Relaxed surfaces of ScGeHf2AsIr (Pmmn)

Miller indices refer to the conventional cell with roughly a = 3.8 Å, b = 3.9 Å, c = 15.8 Å. A slab's termination, or an adsorbate's site, needn't be the most stable one. Unless it was free, the lattice is the bulk crystal's, which may come from another functional.

A (001) slab with CO added as an adsorbate (As4CGe4Hf8Ir4OSc4), relaxed in RPBE with the first 16 atoms held:
26
Lattice="3.7883 3.9862 0 -3.7883 3.9862 0 0 0 28.135" pbc="T T F"
As 0.947 0.997 6.14
As 0.947 4.983 6.14
Sc -0.947 2.99 6.521
Sc 2.841 2.99 6.521
Hf 0.947 0.997 8.882
Hf 0.947 4.983 8.882
Ge -0.947 2.99 9.323
Ge 2.841 2.99 9.323
Ir -0.947 0.997 11.126
Ir -0.947 4.983 11.126
Hf -2.841 2.99 11.795
Hf 0.947 2.99 11.795
Hf -0.947 0.997 13.84
Hf -0.947 4.983 13.84
Ir -2.841 2.99 14.509
Ir 0.947 2.99 14.509
Ge 0.947 0.996 16.319
Ge 0.947 4.982 16.32
Hf -0.947 2.989 16.753
Hf 2.842 2.989 16.752
Sc -2.841 4.981 19.107
Sc 0.947 4.984 19.19
As -0.945 2.988 19.481
As 2.84 2.989 19.48
C 0.932 5.012 21.518
O 0.921 5.033 22.665

A (001) slab with CO added as an adsorbate (As4CGe4Hf8Ir4OSc4), relaxed in RPBE with the first 16 atoms held:
26
Lattice="3.7883 3.9862 0 -3.7883 3.9862 0 0 0 28.135" pbc="T T F"
As 0.947 0.997 6.14
As 0.947 4.983 6.14
Sc -0.947 2.99 6.521
Sc 2.841 2.99 6.521
Hf 0.947 0.997 8.882
Hf 0.947 4.983 8.882
Ge -0.947 2.99 9.323
Ge 2.841 2.99 9.323
Ir -0.947 0.997 11.126
Ir -0.947 4.983 11.126
Hf -2.841 2.99 11.795
Hf 0.947 2.99 11.795
Hf -0.947 0.997 13.84
Hf -0.947 4.983 13.84
Ir -2.841 2.99 14.509
Ir 0.947 2.99 14.509
Ge 0.947 0.997 16.318
Ge 0.947 4.984 16.32
Hf -0.946 2.99 16.75
Hf 2.84 2.99 16.75
Sc -2.841 4.981 19.114
Sc 0.947 4.983 19.119
As -0.945 2.989 19.493
As 2.839 2.989 19.493
O 0.947 4.975 23.21
C 0.947 4.961 24.35
